Relaxed structures: amorphous Ni55P25Fe11Co9

A learned potential made each cell by melting and quenching, and DFT then relaxed it at 0 K.

A cell of the glass, with its volume free (9 Co, 11 Fe, 55 Ni and 25 P atoms), relaxed in r2SCAN:
100
Lattice="10.3257 0 0 0 10.3257 0 0 0 10.3257" pbc="T T T"
P 8.929 0.035 0.116
Ni 3.197 9.492 0.266
Fe 4.398 1.416 0.554
Ni 8.775 3.741 0.605
Fe 8.678 6.182 0.562
P 2.768 7.25 0.561
Ni 0.537 9.538 0.668
Co 6.777 0.245 0.834
Ni 5.506 8.369 0.948
Ni 4.53 4.058 0.987
P 6.828 4.822 1.008
Fe 6.529 2.525 1.132
Ni 0.588 7.135 1.143
Ni 8.493 8.593 1.45
Ni 2.04 5.126 1.476
Ni 2.145 0.95 1.658
Ni 8.74 1.546 1.743
P 2.8 3.054 1.946
P 10.211 5 1.885
Ni 0.576 2.923 1.975
Co 4.184 6.503 2.123
Ni 6.779 6.697 2.229
Ni 4.728 10.194 2.282
Ni 2.465 8.632 2.417
P 0.115 8.561 2.782
P 6.807 9.424 2.767
Ni 5.968 4.335 2.939
Ni 4.541 2.256 3.117
Ni 9.245 6.533 3.062
Ni 6.779 1.321 3.162
Ni 8.604 3.784 3.19
Fe 3.445 4.639 3.435
Co 1.361 6.697 3.525
Ni 8.819 10.04 3.494
P 3.105 0.268 3.562
P 9.878 1.8 3.621
Fe 5.115 8.242 3.699
Ni 0.889 0.046 3.784
Ni 0.689 4.382 3.929
Ni 2.136 2.259 3.964
P 7.469 5.588 4.068
P 3.345 7.009 4.196
Ni 7.618 7.9 4.294
Ni 5.186 5.903 4.702
Ni 10.113 8.179 4.937
Ni 2.623 8.983 4.899
Ni 8.192 2.059 5.035
P 5.884 1.794 5.125
Ni 6.73 10.067 5.05
Ni 6.582 3.892 5.246
P 0.33 5.99 5.337
Ni 4.074 3.466 5.358
Co 2.547 5.431 5.524
Ni 3.865 0.921 5.563
Ni 0.258 2.523 5.552
Ni 8.992 4.536 5.653
Ni 9.448 0.125 5.819
P 6.095 8.114 5.908
P 2.312 2.495 6.227
Ni 7.212 6.26 6.152
Co 4.071 7.537 6.306
Ni 1.473 0.429 6.378
Ni 1.55 7.506 6.643
Ni 7.983 8.76 6.804
Ni 9.465 6.823 6.957
P 3.142 9.426 6.977
Ni 7.39 0.892 7.103
P 9.215 2.041 7.141
P 10.237 8.894 7.134
Fe 5.457 2.748 7.178
Fe 5.318 9.963 7.196
P 7.203 4.329 7.264
Ni 0.823 4.998 7.34
Fe 5.144 5.375 7.536
P 2.929 6.086 7.645
Ni 3.014 3.87 7.706
Co 0.895 2.439 8.05
Ni 3.3 1.269 8.083
Ni 6.003 7.696 8.087
Ni 9.072 3.9 8.301
Ni 9.771 0.274 8.384
Co 1.642 9.308 8.474
Ni 7.703 6.049 8.582
P 9.834 5.934 8.932
Ni 3.742 7.792 8.926
Fe 5.831 1.344 9.005
Ni 7.37 9.624 8.984
Ni 1.428 6.905 9.127
P 4.455 3.23 9.21
Co 6.509 3.904 9.334
Ni 9.444 8.145 9.256
Fe 8.058 1.917 9.394
P 5.094 9.622 9.516
P 1.822 0.71 9.709
Ni 3.286 5.336 9.672
Fe 0.728 4.271 9.854
P 7.206 7.683 10.022
Co 2.501 2.768 10.107
Ni 5.59 6.184 10.149
Ni 0.075 1.775 10.294

A cell of the glass, with its volume free (9 Co, 11 Fe, 55 Ni and 25 P atoms), relaxed in r2SCAN:
100
Lattice="10.3418 0 0 0 10.3418 0 0 0 10.3418" pbc="T T T"
Ni 1.951 2.997 0.052
P 6.698 3.882 0.432
Ni 5.331 1.576 0.467
Ni 4.442 3.818 0.506
Ni 2.034 9.003 0.492
Ni 7.727 1.915 0.594
P 10.155 3.638 0.668
Ni 8.807 5.356 0.779
Ni 7.561 7.468 0.814
Ni 10.089 7.612 0.827
Fe 5.071 7.834 0.846
Ni 1.072 5.349 0.928
Ni 9.229 10.07 1.016
Ni 1.45 0.946 1.417
Ni 5.985 5.626 1.527
Ni 3.425 5.854 1.465
P 3.459 1.979 1.554
Co 3.981 10.103 1.585
Fe 6.713 9.987 1.661
P 1.696 7.331 1.849
Ni 9.599 1.913 2.069
Ni 2.161 3.546 2.436
Ni 7.7 3.832 2.363
P 8.549 8.496 2.513
Ni 3.661 7.924 2.705
P 7.483 1.598 2.789
Ni 10.117 4.254 2.821
Fe 4.519 3.848 2.941
Ni 1.854 9.48 2.922
Ni 5.211 1.333 3.021
Ni 8.418 6.316 2.991
Ni 6.413 7.795 3.081
Co 0.13 7.75 3.364
P 5.09 9.473 3.407
Ni 1.821 5.791 3.464
Fe 10.029 10.16 3.472
P 0.692 2.306 3.611
P 6.547 5.261 3.653
Co 4.536 6.004 3.662
Co 2.695 1.454 3.79
Ni 7.034 0.008 4.317
Ni 6.566 2.974 4.306
P 10.103 5.859 4.387
Co 8.906 1.869 4.482
Ni 2.158 7.888 4.716
P 4.52 2.447 4.83
Fe 2.803 3.929 4.834
Ni 8.454 8.406 4.784
Ni 8.263 4.686 4.868
Ni 4.618 8.072 5.081
P 2.217 10.032 5.079
Ni 0.123 3.722 5.157
Ni 4.544 0.227 5.289
Ni 6.73 6.655 5.351
P 3.387 6.197 5.459
Ni 0.799 1.28 5.64
Ni 5.114 4.761 5.724
P 9.076 10.322 5.664
Fe 1.298 5.732 6.007
P 7.868 2.886 6.086
Ni 0.398 8.899 6.051
Ni 9.241 6.577 6.314
Fe 3.145 1.927 6.538
Ni 6.431 8.914 6.509
Ni 5.717 2.536 6.646
P 1.485 3.587 6.812
Ni 7.478 0.818 6.923
P 4.293 9.186 6.986
Ni 7.364 4.667 7.215
Fe 2.543 7.692 7.166
Co 9.673 2.93 7.348
Fe 4.936 6.879 7.31
P 7.342 6.895 7.441
Ni 2.259 10.13 7.416
Fe 8.585 8.809 7.466
Fe 3.173 5.098 7.558
Ni 9.966 0.461 7.757
P 0.562 6.724 7.783
Ni 5.055 0.558 8.025
P 5.296 4.415 7.968
Ni 1.53 2.011 8.245
Ni 3.94 2.819 8.624
P 8.38 1.725 8.723
Ni 0.783 4.679 8.686
Ni 0.425 8.648 8.775
Ni 6.408 2.698 8.939
Ni 9.083 6.546 8.949
Ni 6.335 8.11 9.047
Co 3.755 8.575 9.07
Co 8.645 3.861 9.296
Ni 6.806 5.61 9.393
Ni 7.3 10.327 9.428
Ni 2.009 6.883 9.523
P 1.129 0.215 9.557
Ni 4.484 6.158 9.553
P 8.692 8.649 9.716
Ni 3.186 0.767 9.771
P 2.755 4.876 9.846
Co 10.087 1.782 9.993
P 5.212 9.909 10.027

A cell of the glass, with its volume free (9 Co, 11 Fe, 55 Ni and 25 P atoms), relaxed in r2SCAN:
100
Lattice="10.3394 0 0 0 10.3394 0 0 0 10.3394" pbc="T T T"
P 9.749 3.483 0.064
P 6.806 4.571 0.135
P 3.935 8.969 0.155
Ni 5.927 10.224 0.209
P 2.452 4.397 0.408
Fe 2.698 6.993 0.748
Co 6.524 2.31 0.81
Ni 0.239 10.235 0.774
P 7.947 0.551 1.135
Co 3.859 2.611 1.094
Ni 9.605 7.609 1.102
Ni 0.486 5.147 1.191
Co 7.248 6.359 1.427
P 2.159 1.164 1.465
Ni 8.337 4.121 1.624
Ni 7.414 8.807 1.621
Ni 9.688 2.032 1.844
Ni 4.872 6.747 1.814
Fe 2.368 9.242 1.892
Ni 4.87 9.058 2.129
Ni 1.691 3.159 2.212
Fe 5.742 4.432 2.166
Ni 3.054 5.218 2.397
P 9.179 5.978 2.562
P 0.165 8.98 2.556
P 5.441 2.303 2.738
Ni 1.103 7.004 2.728
Ni 6.488 0.446 2.867
Ni 3.785 0.797 2.999
Ni 8.942 0.015 3.145
Ni 10.01 3.947 3.33
Ni 1.21 0.814 3.411
Ni 7.454 2.88 3.63
Ni 3.461 7.544 3.64
Ni 3.68 3.125 3.663
Ni 6.307 7.674 3.666
Ni 8.836 7.893 3.732
Ni 7.403 5.482 3.788
P 4.976 5.848 3.758
P 1.463 5.06 3.885
P 9.757 1.911 4.07
P 2.78 9.525 4.159
P 7.305 9.484 4.499
Ni 5.001 9.585 4.646
Ni 0.614 9.131 4.687
Ni 9.735 5.747 4.835
Co 5.454 1.669 4.97
Ni 1.433 3.111 5.024
Fe 5.651 4.048 5.042
Co 3.31 5.14 5.019
Ni 1.621 6.967 5.137
Ni 8.071 1.131 5.244
Ni 2.926 0.889 5.547
Ni 9.217 3.344 5.639
P 3.595 3.026 5.85
P 7.606 4.847 5.843
Fe 5.49 6.41 5.93
Ni 0.208 0.951 5.974
P 9.951 7.553 5.951
Ni 7.814 7.008 6.062
Ni 3.163 8.655 6.241
Ni 8.696 9.319 6.288
P 5.326 8.606 6.529
Ni 6.421 0.109 6.646
Fe 6.881 2.775 6.75
P 0.617 4.076 6.848
P 2.989 6.426 6.752
Ni 0.834 8.845 7.177
Fe 4.46 4.575 7.307
Ni 0.87 6.207 7.316
Ni 4.556 1.769 7.42
Co 1.981 2.312 7.432
Ni 9.036 5.063 7.449
P 2.504 0.067 7.547
P 8.654 0.82 7.493
Ni 9.893 2.535 7.905
Fe 6.864 8.282 8.037
Co 4.593 7.173 8.114
Ni 9.213 7.512 8.165
Fe 6.657 5.802 8.25
Ni 4.637 9.724 8.384
Ni 0.568 0.438 8.585
Ni 6.876 1.219 8.715
Ni 2.796 5.764 8.84
Ni 5.723 3.46 8.912
Ni 2.482 8.406 8.921
Ni 8.026 3.517 9.045
Co 0.838 4.382 9.032
Co 3.301 3.321 9.065
P 0.287 8.777 9.425
Ni 8.55 9.605 9.423
P 4.894 1.637 9.698
Ni 0.756 6.742 9.684
Fe 2.962 0.57 9.778
Ni 9.015 1.506 9.902
Ni 8.862 5.662 9.882
P 7.829 7.621 10.012
Ni 1.215 2.258 10.151
Fe 4.653 5.299 10.245
Ni 5.682 7.737 10.2

A cell of the glass, with its volume free (9 Co, 11 Fe, 55 Ni and 25 P atoms), relaxed in r2SCAN:
100
Lattice="10.3241 0 0 0 10.3241 0 0 0 10.3241" pbc="T T T"
Co 1.095 0.675 0.027
P 5.781 3.028 0.13
Ni 0.003 3.217 0.143
P 4.787 6.451 0.145
P 2.111 2.662 0.191
Ni 4.838 0.909 0.386
Ni 4.293 8.668 0.445
P 1.092 6.253 0.528
Ni 6.807 7.549 0.529
Ni 7.207 1.402 0.622
Ni 4.149 4.381 0.589
Fe 9.303 7.455 0.662
Ni 1.467 8.526 0.682
P 6.26 9.649 0.93
P 2.889 0.024 1.162
P 7.93 5.377 1.235
Ni 9.451 0.82 1.464
Ni 1.851 4.382 1.606
Fe 3.104 6.51 1.734
Ni 3.367 2.238 1.901
Ni 8.633 3.166 1.876
Ni 9.968 5.265 1.936
P 9.836 9.101 1.982
Ni 0.944 2.161 2.216
Fe 5.765 5.829 2.193
Ni 5.827 2.553 2.341
Co 7.764 9.632 2.506
Ni 5.728 8.249 2.669
Ni 3.122 8.64 2.729
Ni 1.242 10.116 2.68
Co 4.479 0.237 2.838
Ni 0.734 7.406 2.84
P 7.691 1.452 2.852
Fe 8.193 7.193 2.86
Ni 3.853 4.493 3.059
Ni 7.826 4.811 3.486
P 2.168 3.273 3.681
Ni 10.251 3.593 3.839
Co 9.663 0.977 3.85
P 5.762 4.102 3.9
Ni 3.944 6.737 3.898
Co 1.735 5.428 3.982
P 9.777 5.873 4.018
Ni 6.338 0.482 4.286
Fe 9.561 8.783 4.334
Ni 4.296 2.406 4.355
P 7.149 8.728 4.492
Ni 1.791 1.339 4.625
Fe 6.14 6.498 4.609
Ni 8.035 2.575 4.651
Ni 4.744 8.874 4.72
Co 1.943 9.016 4.857
P 3.713 0.413 5.046
P 2.564 6.844 5.509
Ni 0.459 6.938 5.558
Ni 8.322 6.942 5.575
P 0.186 0.027 5.654
Fe 3.988 4.763 5.703
Ni 1.548 3.605 5.817
Ni 6.737 4.244 5.763
Ni 9.328 4.654 5.79
Ni 8.238 0.108 5.939
Ni 10.027 2.133 6.112
Ni 6.147 1.823 6.22
Ni 4.366 7.288 6.575
Ni 6.583 8.499 6.587
Ni 3.68 2.028 6.737
Ni 1.881 0.314 6.92
P 8.176 2.927 6.942
P 5.853 5.795 6.897
Ni 4.491 9.955 6.91
Ni 9.902 8.636 6.991
Ni 1.743 5.772 7.3
Ni 2.222 8.231 7.313
P 9.769 6.214 7.444
P 2.777 3.859 7.546
Fe 7.792 5.162 7.845
P 8.022 9.475 7.914
Ni 10.081 3.939 7.951
Ni 9.955 0.491 8.066
Fe 6.025 3.49 8.059
P 5.237 1.231 8.181
Co 7.503 1.285 8.28
Ni 1.514 2.272 8.384
Ni 4.27 5.189 8.396
P 4.095 8.459 8.465
Ni 5.887 7.111 8.591
Ni 8.303 7.471 8.707
P 1.11 9.409 8.821
Ni 3.169 0.107 9.037
Co 0.501 7.321 9.001
Fe 5.994 9.597 8.978
Ni 3.904 2.681 9.168
Ni 1.859 4.617 9.474
Ni 2.881 6.936 9.495
Fe 8.01 3.409 9.584
P 9.211 1.505 9.784
Ni 9.414 5.403 9.798
Co 6.459 5.139 10.021
Ni 8.298 9.586 10.143
